Relaxed surfaces of MnSc2S2Se2 (Imma)

Miller indices refer to the conventional cell with roughly a = 7.7 Å, b = 7.7 Å, c = 10.9 Å. A slab's termination, or an adsorbate's site, needn't be the most stable one. Unless it was free, the lattice is the bulk crystal's, which may come from another functional.

A (110) slab (8 Mn, 16 S, 16 Sc and 16 Se atoms), relaxed in r2SCAN with the first 28 atoms held:
56
Lattice="10.8128 0 0 0 10.8709 0 0 0 24.5278" pbc="T T F"
Mn 9.221 1.348 10.168
Mn 3.814 6.784 10.168
S 2.818 2.59 11.411
S 8.225 8.026 11.411
Se 5.399 0.018 11.497
Sc 5.406 2.706 11.527
Sc 8.11 5.424 11.527
Se 10.805 5.453 11.497
Sc 0 8.142 11.527
Sc 2.703 10.859 11.527
S 7.994 2.822 11.642
Se 5.414 5.394 11.556
S 2.588 8.257 11.642
Se 0.007 10.83 11.556
Mn 1.592 4.064 12.885
Mn 6.998 9.499 12.885
S 7.994 5.306 14.129
S 2.588 10.741 14.129
Se 5.414 2.733 14.215
Sc 8.11 2.704 14.244
Sc 5.406 5.421 14.244
Sc 2.703 8.139 14.244
Se 0.007 8.169 14.215
Sc 0 10.857 14.244
Se 10.805 2.674 14.274
Se 5.399 8.11 14.274
S 8.225 0.102 14.36
S 2.818 5.537 14.36
Se 10.48 2.804 8.499
Se 5.073 8.239 8.499
Se 5.39 2.663 8.672
S 2.504 5.275 8.704
Se 10.797 8.099 8.672
S 7.91 10.711 8.704
S 2.798 0.245 8.842
S 8.205 5.68 8.842
Sc 2.633 2.817 9.025
Mn 7.848 3.355 8.995
Sc 0.009 5.42 8.963
Sc 8.039 8.253 9.025
Mn 2.442 8.791 8.995
Sc 5.415 10.855 8.963
Mn 3.848 1.276 15.909
Mn 9.255 6.711 15.909
S 8.244 2.575 16.698
S 2.837 8.011 16.698
Sc 8.083 0 16.823
Sc 2.677 5.436 16.823
Se 10.762 0.058 16.898
Sc 10.81 2.739 16.862
Se 5.356 5.494 16.898
Sc 5.403 8.175 16.862
S 2.519 2.9 17.003
S 7.925 8.335 17.003
Se 0.04 5.367 17.275
Se 5.446 10.802 17.275

A (001) slab (8 Mn, 16 S, 16 Sc and 16 Se atoms), relaxed in r2SCAN with the first 26 atoms held:
56
Lattice="7.6902 0 0 0 15.3672 0 0 0 25.7128" pbc="T T F"
Sc 3.845 0 11.264
Se 1.964 1.921 11.257
Se 5.726 1.921 11.257
Sc 3.845 3.842 11.264
Se 1.964 5.763 11.272
Se 5.726 5.763 11.272
Sc 3.845 7.684 11.264
Se 1.964 9.604 11.257
Se 5.726 9.604 11.257
Sc 3.845 11.525 11.264
Se 1.964 13.446 11.272
Se 5.726 13.446 11.272
Mn 0 1.921 12.856
Mn 0 9.604 12.856
S 3.845 4.005 13.852
S 3.845 7.52 13.852
S 3.845 11.689 13.852
S 3.845 15.204 13.852
Sc 1.923 5.763 13.968
Sc 5.768 5.763 13.968
Sc 1.923 13.446 13.968
Sc 5.768 13.446 13.968
S 0 4.005 14.083
S 0 7.52 14.083
S 0 11.689 14.083
S 0 15.204 14.083
S 7.102 4.104 8.222
S 0.049 7.945 8.285
S 7.639 0.355 8.351
S 0.037 11.365 8.392
S 3.66 3.689 8.639
Mn 5.156 5.575 8.605
S 4.02 7.747 8.645
S 3.839 0.262 8.667
Sc 1.956 1.782 8.712
Sc 5.731 1.983 8.689
Sc 1.865 9.679 8.683
Sc 5.862 9.651 8.696
S 3.867 11.214 8.707
Mn 7.687 13.517 9.501
Mn 0.14 5.949 9.553
Mn 3.847 9.403 15.218
Mn 3.848 1.934 15.303
Sc 0 0.204 16.518
Sc -0.001 3.905 16.537
Sc 7.688 7.658 16.517
Sc 0 11.508 16.512
Se 5.837 5.836 16.64
Mn 3.845 11.907 16.59
Se 1.841 5.838 16.656
Se 1.841 13.471 16.728
Se 5.848 13.471 16.727
Se 1.831 1.981 16.845
Se 5.859 1.98 16.851
Se 1.928 9.737 16.861
Se 5.76 9.739 16.867

A (011) slab (8 Mn, 16 S, 16 Sc and 16 Se atoms), relaxed in r2SCAN:
56
Lattice="7.6902 0 0 0 13.2648 0 0 0 27.4266" pbc="T T F"
Sc 0 6.777 7.995
S 3.845 2.04 8.948
Se 1.968 12.102 8.859
Se 5.722 12.102 8.859
Se 1.942 5.585 8.952
Se 5.748 5.585 8.952
S 0 2.221 9.198
S 0 8.771 9.225
S 3.845 8.763 9.345
Mn 0 11.205 10.03
Mn 3.845 4.042 10.06
Sc 1.962 1.021 10.287
Sc 5.728 1.021 10.287
Sc 3.845 11.097 10.376
Sc 0 4.303 10.505
Sc 2.003 7.797 10.711
Sc 5.687 7.797 10.711
S 3.845 13.255 11.8
S 0 6.566 11.901
S 0 0.064 11.98
Se 1.951 3.305 12.045
Se 5.739 3.305 12.045
S 3.845 6.809 12.229
Se 1.951 9.997 12.224
Se 5.739 9.997 12.224
Mn 3.845 4.596 13.205
Mn 0 11.279 13.3
Sc 0 2.042 13.582
Sc 3.845 8.955 13.846
Mn 3.845 12.983 14.128
Mn 0 6.401 14.223
Se 1.894 1.001 15.204
Se 5.796 1.001 15.204
S 0 4.188 15.199
Se 1.894 7.692 15.383
Se 5.796 7.692 15.383
S 3.845 10.933 15.448
S 3.845 4.431 15.527
S 0 11.007 15.627
Sc 1.842 3.2 16.717
Sc 5.848 3.2 16.717
Sc 3.845 6.695 16.922
Sc 1.883 9.976 17.141
Sc 5.807 9.976 17.141
Sc 0 13.165 17.052
Mn 0 6.954 17.368
Mn 3.845 13.056 17.399
S 0 2.234 18.083
S 3.845 2.226 18.203
S 3.845 8.776 18.23
Se 1.903 5.412 18.476
Se 5.787 5.412 18.476
S 0 8.957 18.479
Se 1.877 12.159 18.569
Se 5.814 12.159 18.569
Sc 3.845 4.22 19.433

A (103) slab (16 Mn, 32 S, 32 Sc and 32 Se atoms), relaxed in r2SCAN with the first 44 atoms held:
112
Lattice="7.6836 0 0 0 25.4787 0 0 0 27.9544" pbc="T T F"
Sc 0 4.669 11.634
Sc 3.842 4.669 11.634
Sc 1.921 11.039 11.634
Sc 0 17.408 11.634
Sc 3.842 17.408 11.634
Sc 5.763 23.778 11.634
Mn 5.763 8.826 11.824
Mn 1.921 21.566 11.824
Se 1.921 6.375 12.425
Se 5.763 6.369 12.439
Se 1.921 19.108 12.439
Se 5.763 19.114 12.425
S 0.164 12.731 12.554
S 3.678 12.731 12.554
S 4.005 25.47 12.554
S 7.52 25.47 12.554
Sc 5.763 1.781 13.266
Sc 1.921 14.52 13.266
S 4.005 3.571 13.977
S 7.52 3.571 13.977
S 0.164 16.31 13.977
S 3.678 16.31 13.977
Se 1.921 9.933 14.093
Se 5.763 9.926 14.106
Se 1.921 22.666 14.106
Se 5.763 22.672 14.093
Mn 1.921 7.475 14.707
Mn 5.763 20.214 14.707
Sc 5.763 5.263 14.897
Sc 0 11.632 14.897
Sc 3.842 11.632 14.897
Sc 1.921 18.002 14.897
Sc 0 24.372 14.897
Sc 3.842 24.372 14.897
Mn 1.921 3.05 15.088
Mn 5.763 15.79 15.088
Se 1.921 0.593 15.702
Se 5.763 0.599 15.689
Se 1.921 13.338 15.689
Se 5.763 13.332 15.702
S 4.005 6.955 15.818
S 7.52 6.955 15.818
S 0.164 19.694 15.818
S 3.678 19.694 15.818
S 0.419 2.648 7.254
S 4.261 15.388 7.254
Se 5.743 8.922 7.39
Se 1.902 21.661 7.39
Se 1.857 8.829 7.61
Se 5.699 21.568 7.61
Sc 1.658 4.132 8.522
Sc 3.815 10.329 8.549
Sc 5.499 16.871 8.522
Sc 7.657 23.069 8.549
Sc 7.627 10.392 8.558
Sc 3.786 23.131 8.558
Mn 5.642 6.915 8.793
Mn 1.801 19.654 8.793
Se 5.655 12.214 9.045
Se 1.813 24.953 9.045
Mn 7.35 1.494 9.119
Se 1.915 12.166 9.127
Mn 3.508 14.233 9.119
Se 5.757 24.905 9.127
S 3.617 5.725 9.185
S 7.459 18.464 9.185
S 0.06 5.866 9.289
S 3.901 18.606 9.289
Sc 1.903 7.561 9.943
Sc 5.745 20.3 9.943
Se 1.893 2.9 10.793
Se 5.795 2.944 10.788
S 0.156 9.323 10.774
S 3.666 9.267 10.779
Se 5.735 15.64 10.793
Se 1.953 15.683 10.788
S 7.507 22.007 10.779
S 3.998 22.063 10.774
Mn 1.943 0.331 11.406
Mn 5.784 13.07 11.406
Sc 5.695 8.686 16.645
Sc 1.854 21.425 16.645
S 7.498 10.503 17.21
S 3.656 23.243 17.21
Se 1.923 4.246 17.272
S 4.01 10.57 17.268
Se 5.765 16.985 17.272
S 0.168 23.31 17.268
Se 5.854 4.165 17.375
Se 2.012 16.904 17.375
Mn 1.915 9.533 17.785
Mn 5.757 22.272 17.785
Mn 6.001 1.683 18.071
Sc 0.014 6.039 18.089
Sc 5.818 12.32 18.097
Mn 2.16 14.423 18.071
Sc 3.855 18.778 18.089
Sc 1.976 25.06 18.097
Sc 3.86 5.81 18.432
Sc 0.018 18.549 18.432
S 3.929 0.847 18.994
Se 5.803 7.569 18.998
S 0.087 13.587 18.994
Se 1.961 20.308 18.998
Se 1.905 7.526 19.131
Se 5.746 20.265 19.131
S 0.398 1.158 19.187
S 4.24 13.897 19.187
Sc 2.402 2.723 19.34
Sc 6.244 15.462 19.34
S 3.494 4.488 20.437
S 7.336 17.228 20.437
